Relaxed structures: Pm-3m ErMg(100) on Cmce BaSiN2(010)

6 cells of ErMg(100) on 2 of BaSiN2(010), with [010] along [001]; the film is strained by +1.0% and −0.4% in the plane and −0.3% along its normal. The learned potential PET-MAD placed the film on the substrate, for up to three pairs of terminations. DFT then relaxed up to 6 Å on each side of the interface, with the rest of the substrate held and the rest of the film rigid, and the same atoms of each slab alone.

The interface (32 Ba, 24 Er, 24 Mg, 64 N and 32 Si atoms), relaxed in r2SCAN+rVV10:
176
Lattice="0 7.5741 0 -11.1989 0 0 0 0 50.4" pbc="T T F"
Ba -8.394 0.371 6.901
Ba -2.795 0.371 6.901
Ba -11.195 3.434 6.894
Ba -5.595 3.434 6.894
N -5.6 0.67 7.609
N 0 0.67 7.609
N -8.398 3.132 7.61
N -2.798 3.132 7.61
N -9.798 5.685 7.696
N -6.998 5.688 7.693
N -4.199 5.685 7.696
N -1.398 5.688 7.693
Si -8.396 4.818 8.175
Si -2.797 4.818 8.175
Si -11.197 6.558 8.175
Si -5.598 6.558 8.175
Si -11.196 1.087 9.335
Si -5.597 1.087 9.335
Si -8.396 2.716 9.337
Si -2.796 2.716 9.337
N -9.796 1.901 9.899
N -6.998 1.9 9.9
N -4.196 1.901 9.899
N -1.398 1.9 9.9
N -8.396 4.391 9.908
N -2.797 4.391 9.908
N -11.197 6.987 9.905
N -5.598 6.987 9.905
Ba -11.198 4.317 10.631
Ba -5.598 4.317 10.631
Ba -8.395 7.06 10.628
Ba -2.796 7.06 10.628
Ba -5.599 0.492 12.577
Ba 0 0.492 12.577
Ba -8.399 3.295 12.577
Ba -2.8 3.295 12.577
N -8.399 0.611 13.293
N -2.8 0.611 13.293
N -5.599 3.176 13.293
N 0 3.176 13.293
N -9.799 5.681 13.342
N -6.999 5.681 13.342
N -4.2 5.681 13.342
N -1.4 5.681 13.342
Si -5.599 4.85 13.887
Si 0 4.85 13.887
Si -8.399 6.511 13.887
Si -2.8 6.511 13.887
Si -8.399 1.063 15.008
Si -2.8 1.063 15.008
Si -5.599 2.724 15.008
Si 0 2.724 15.008
N -9.799 1.893 15.553
N -6.999 1.893 15.553
N -4.2 1.893 15.553
N -1.4 1.893 15.553
N -5.599 4.398 15.603
N 0 4.398 15.603
N -8.399 6.963 15.603
N -2.8 6.963 15.603
Ba -8.399 4.279 16.318
Ba -2.8 4.279 16.318
Ba -5.599 7.082 16.318
Ba 0 7.082 16.318
Ba -8.399 0.492 18.263
Ba -2.8 0.492 18.263
Ba -5.599 3.295 18.263
Ba 0 3.295 18.263
N -5.599 0.611 18.978
N 0 0.611 18.978
N -8.399 3.176 18.978
N -2.8 3.176 18.978
N -9.799 5.681 19.028
N -6.999 5.681 19.028
N -4.2 5.681 19.028
N -1.4 5.681 19.028
Si -8.399 4.85 19.573
Si -2.8 4.85 19.573
Si -5.599 6.511 19.573
Si 0 6.511 19.573
Si -5.599 1.063 20.694
Si 0 1.063 20.694
Si -8.399 2.724 20.694
Si -2.8 2.724 20.694
N -9.799 1.893 21.238
N -6.999 1.893 21.238
N -4.2 1.893 21.238
N -1.4 1.893 21.238
N -8.399 4.398 21.288
N -2.8 4.398 21.288
N -5.599 6.963 21.288
N 0 6.963 21.288
Ba -5.599 4.279 22.004
Ba 0 4.279 22.004
Ba -8.399 7.082 22.004
Ba -2.8 7.082 22.004
Ba -5.59 0.487 23.921
Ba -0.007 0.503 23.923
Ba -8.4 3.282 23.922
Ba -2.81 3.301 23.921
N -8.365 0.622 24.688
N -0.053 3.147 24.714
N -6.998 5.634 24.686
N -9.803 5.67 24.69
N -4.202 5.686 24.695
N -1.407 5.725 24.682
N -2.819 0.706 24.803
N -5.576 3.09 24.787
Si -0.026 4.853 25.236
Si -8.388 6.496 25.231
Si -5.588 4.809 25.261
Si -2.812 6.558 25.265
Si -8.396 1.037 26.416
Si -0.011 2.75 26.456
Si -2.801 1.044 26.587
Si -5.608 2.74 26.563
N -8.393 6.939 26.946
N -9.792 1.895 26.96
N -5.594 4.432 26.976
N -0.021 4.429 26.952
N -2.808 6.923 26.98
N -7.04 1.884 27.116
N -4.212 1.891 27.248
N -1.369 1.899 27.172
Ba -2.783 4.355 27.54
Ba -5.643 7.009 27.541
Ba -8.455 4.304 27.574
Ba -11.135 7.05 27.56
Er -8.046 1.603 29.548
Er -0.663 2.088 29.631
Er -4.331 1.919 29.725
Er -0.567 5.603 30.596
Er -4.356 5.661 30.606
Er -8.099 5.759 30.61
Mg -10.014 0.293 31.901
Mg -6.195 0.264 31.926
Mg -2.419 0.257 31.899
Mg -9.842 3.475 31.888
Mg -6.305 3.496 31.884
Mg -2.483 3.531 31.937
Er -8.079 5.686 33.889
Er -4.348 5.673 33.874
Er -0.605 5.663 33.881
Er -8.076 1.851 33.977
Er -4.344 1.894 33.961
Er -0.608 1.919 33.97
Mg -9.943 3.781 35.807
Mg -6.21 3.781 35.807
Mg -2.477 3.781 35.807
Mg -9.943 7.568 35.807
Mg -6.21 7.568 35.807
Mg -2.477 7.568 35.807
Er -8.077 1.887 37.676
Er -4.344 1.887 37.676
Er -0.611 1.887 37.676
Er -8.077 5.674 37.676
Er -4.344 5.674 37.676
Er -0.611 5.674 37.676
Mg -9.942 3.78 39.569
Mg -6.209 3.78 39.569
Mg -2.476 3.78 39.569
Mg -9.942 7.567 39.569
Mg -6.209 7.567 39.569
Mg -2.476 7.567 39.569
Er -8.079 1.887 41.497
Er -4.346 1.887 41.497
Er -0.613 1.887 41.497
Er -8.079 5.674 41.497
Er -4.346 5.674 41.497
Er -0.613 5.674 41.497
Mg -9.944 3.781 43.475
Mg -6.211 3.781 43.475
Mg -2.478 3.781 43.475
Mg -9.944 7.568 43.475
Mg -6.211 7.568 43.475
Mg -2.478 7.568 43.475

The strained slab of Pm-3m ErMg(100) alone (24 Er and 24 Mg atoms), relaxed in r2SCAN+rVV10:
48
Lattice="0 7.5741 0 -11.1989 0 0 0 0 26.88" pbc="T T F"
Er -8.076 1.895 6.9
Er -4.343 1.895 6.9
Er -0.61 1.895 6.9
Er -8.076 5.682 6.9
Er -4.343 5.682 6.9
Er -0.61 5.682 6.9
Mg -9.942 0.001 8.693
Mg -6.21 0.001 8.693
Mg -2.477 0.001 8.693
Mg -9.942 3.788 8.693
Mg -6.21 3.788 8.693
Mg -2.477 3.788 8.693
Er -8.076 1.895 10.555
Er -4.343 1.895 10.555
Er -0.61 1.895 10.555
Er -8.076 5.682 10.555
Er -4.343 5.682 10.555
Er -0.61 5.682 10.555
Mg -9.942 0.001 12.46
Mg -6.209 0.001 12.46
Mg -2.476 0.001 12.46
Mg -9.942 3.788 12.46
Mg -6.209 3.788 12.46
Mg -2.476 3.788 12.46
Er -8.076 1.894 14.329
Er -4.343 1.894 14.329
Er -0.61 1.894 14.329
Er -8.076 5.681 14.329
Er -4.343 5.681 14.329
Er -0.61 5.681 14.329
Mg -9.941 0 16.221
Mg -6.208 0 16.221
Mg -2.475 0 16.221
Mg -9.941 3.787 16.221
Mg -6.208 3.787 16.221
Mg -2.475 3.787 16.221
Er -8.078 1.894 18.15
Er -4.345 1.894 18.15
Er -0.612 1.894 18.15
Er -8.078 5.681 18.15
Er -4.345 5.681 18.15
Er -0.612 5.681 18.15
Mg -9.942 0 20.128
Mg -6.21 0 20.128
Mg -2.477 0 20.128
Mg -9.942 3.787 20.128
Mg -6.21 3.787 20.128
Mg -2.477 3.787 20.128

The interface (32 Ba, 24 Er, 24 Mg, 64 N and 32 Si atoms), relaxed in r2SCAN+rVV10:
176
Lattice="0 7.5741 0 -11.1989 0 0 0 0 50.4" pbc="T T F"
Ba -8.394 0.371 6.975
Ba -2.795 0.371 6.975
Ba -11.195 3.434 6.969
Ba -5.595 3.434 6.969
N -5.6 0.67 7.683
N 0 0.67 7.683
N -8.398 3.132 7.685
N -2.798 3.132 7.685
N -9.798 5.685 7.771
N -6.998 5.688 7.768
N -4.199 5.685 7.771
N -1.398 5.688 7.768
Si -8.396 4.818 8.249
Si -2.797 4.818 8.249
Si -11.197 6.558 8.249
Si -5.598 6.558 8.249
Si -11.196 1.087 9.41
Si -5.597 1.087 9.41
Si -8.396 2.716 9.412
Si -2.796 2.716 9.412
N -9.796 1.901 9.973
N -6.998 1.9 9.974
N -4.196 1.901 9.973
N -1.398 1.9 9.974
N -8.396 4.391 9.982
N -2.797 4.391 9.982
N -11.197 6.987 9.98
N -5.598 6.987 9.98
Ba -11.198 4.317 10.705
Ba -5.598 4.317 10.705
Ba -8.395 7.06 10.702
Ba -2.796 7.06 10.702
Ba -5.599 0.492 12.652
Ba 0 0.492 12.652
Ba -8.399 3.295 12.652
Ba -2.8 3.295 12.652
N -8.399 0.611 13.367
N -2.8 0.611 13.367
N -5.599 3.176 13.367
N 0 3.176 13.367
N -9.799 5.681 13.417
N -6.999 5.681 13.417
N -4.2 5.681 13.417
N -1.4 5.681 13.417
Si -5.599 4.85 13.962
Si 0 4.85 13.962
Si -8.399 6.511 13.962
Si -2.8 6.511 13.962
Si -8.399 1.063 15.083
Si -2.8 1.063 15.083
Si -5.599 2.724 15.083
Si 0 2.724 15.083
N -9.799 1.893 15.627
N -6.999 1.893 15.627
N -4.2 1.893 15.627
N -1.4 1.893 15.627
N -5.599 4.398 15.677
N 0 4.398 15.677
N -8.399 6.963 15.677
N -2.8 6.963 15.677
Ba -8.399 4.279 16.393
Ba -2.8 4.279 16.393
Ba -5.599 7.082 16.393
Ba 0 7.082 16.393
Ba -8.399 0.492 18.337
Ba -2.8 0.492 18.337
Ba -5.599 3.295 18.337
Ba 0 3.295 18.337
N -5.599 0.611 19.053
N 0 0.611 19.053
N -8.399 3.176 19.053
N -2.8 3.176 19.053
N -9.799 5.681 19.102
N -6.999 5.681 19.102
N -4.2 5.681 19.102
N -1.4 5.681 19.102
Si -8.399 4.85 19.647
Si -2.8 4.85 19.647
Si -5.599 6.511 19.647
Si 0 6.511 19.647
Si -5.599 1.063 20.768
Si 0 1.063 20.768
Si -8.399 2.724 20.768
Si -2.8 2.724 20.768
N -9.799 1.893 21.313
N -6.999 1.893 21.313
N -4.2 1.893 21.313
N -1.4 1.893 21.313
N -8.399 4.398 21.362
N -2.8 4.398 21.362
N -5.599 6.963 21.362
N 0 6.963 21.362
Ba -5.599 4.279 22.078
Ba 0 4.279 22.078
Ba -8.399 7.082 22.078
Ba -2.8 7.082 22.078
Ba -5.616 0.47 24.016
Ba -0.008 0.53 24.02
Ba -2.787 3.249 24.017
Ba -8.377 3.311 24.015
N -2.907 0.579 24.72
N -11.077 3.197 24.727
N -4.203 5.573 24.742
N -1.397 5.672 24.678
N -9.79 5.782 24.746
N -8.354 0.716 24.903
N -5.637 3.066 24.898
N -6.996 5.677 24.877
Si -11.17 4.892 25.271
Si -2.82 6.457 25.267
Si -5.597 4.777 25.377
Si -8.395 6.578 25.379
Si -2.812 0.995 26.457
Si -11.174 2.781 26.465
Si -8.403 1.068 26.677
Si -5.583 2.712 26.671
N -1.393 1.886 26.797
N -0.011 4.463 26.976
N -2.78 6.889 26.973
N -5.547 4.404 27.098
N -8.441 6.95 27.101
N -4.157 1.829 27.203
N -9.828 1.95 27.216
N -6.991 1.889 27.337
Ba -2.689 4.227 27.678
Ba -8.413 4.367 27.654
Ba -5.57 6.989 27.657
Ba -0.104 7.122 27.685
Mg -3.624 1.557 29.54
Mg -10.307 2.197 29.541
Mg -6.966 1.904 29.624
Mg -10.602 5.473 30.549
Mg -6.951 5.654 30.603
Mg -3.317 5.874 30.552
Er -8.862 0.194 32.023
Er -1.28 0.174 31.973
Er -5.047 3.566 32.033
Er -1.434 3.595 31.973
Er -5.169 0.227 32.083
Er -8.756 3.535 32.083
Mg -10.695 5.641 33.837
Mg -3.217 5.701 33.837
Mg -6.957 5.667 33.872
Mg -10.717 1.904 34.012
Mg -3.194 1.855 34.012
Mg -6.959 1.882 34.062
Er -8.823 3.775 35.8
Er -5.09 3.775 35.8
Er -1.357 3.775 35.8
Er -8.823 7.562 35.8
Er -5.09 7.562 35.8
Er -1.357 7.562 35.8
Mg -10.689 1.881 37.669
Mg -6.956 1.881 37.669
Mg -3.223 1.881 37.669
Mg -10.689 5.668 37.669
Mg -6.956 5.668 37.669
Mg -3.223 5.668 37.669
Er -8.829 3.777 39.595
Er -5.096 3.777 39.595
Er -1.363 3.777 39.595
Er -8.829 7.564 39.595
Er -5.096 7.564 39.595
Er -1.363 7.564 39.595
Mg -10.69 1.885 41.514
Mg -6.957 1.885 41.514
Mg -3.224 1.885 41.514
Mg -10.69 5.672 41.514
Mg -6.957 5.672 41.514
Mg -3.224 5.672 41.514
Er -8.826 3.777 43.374
Er -5.093 3.777 43.374
Er -1.36 3.777 43.374
Er -8.826 7.564 43.374
Er -5.093 7.564 43.374
Er -1.36 7.564 43.374

The strained slab of Pm-3m ErMg(100) alone (24 Er and 24 Mg atoms), relaxed in r2SCAN+rVV10:
48
Lattice="0 7.5741 0 -11.1989 0 0 0 0 26.88" pbc="T T F"
Mg -10.652 1.888 6.856
Mg -6.929 1.888 6.863
Mg -3.205 1.886 6.855
Mg -10.649 5.673 6.872
Mg -6.929 5.675 6.877
Mg -3.207 5.675 6.872
Er -8.794 3.776 8.848
Er -5.059 3.778 8.846
Er -1.328 3.78 8.835
Er -8.795 7.572 8.847
Er -5.06 7.572 8.847
Er -1.327 7.57 8.835
Mg -10.665 1.887 10.728
Mg -6.929 1.887 10.732
Mg -3.194 1.889 10.727
Mg -10.663 5.674 10.726
Mg -6.929 5.675 10.728
Mg -3.195 5.675 10.724
Er -8.795 3.781 12.568
Er -5.062 3.781 12.568
Er -1.329 3.781 12.568
Er -8.795 7.568 12.568
Er -5.062 7.568 12.568
Er -1.329 7.568 12.568
Mg -10.661 1.888 14.437
Mg -6.928 1.888 14.437
Mg -3.195 1.888 14.437
Mg -10.661 5.675 14.437
Mg -6.928 5.675 14.437
Mg -3.195 5.675 14.437
Er -8.801 3.783 16.363
Er -5.068 3.783 16.363
Er -1.335 3.783 16.363
Er -8.801 7.57 16.363
Er -5.068 7.57 16.363
Er -1.335 7.57 16.363
Mg -10.662 1.891 18.282
Mg -6.929 1.891 18.282
Mg -3.196 1.891 18.282
Mg -10.662 5.678 18.282
Mg -6.929 5.678 18.282
Mg -3.196 5.678 18.282
Er -8.798 3.784 20.142
Er -5.065 3.784 20.142
Er -1.332 3.784 20.142
Er -8.798 7.571 20.142
Er -5.065 7.571 20.142
Er -1.332 7.571 20.142
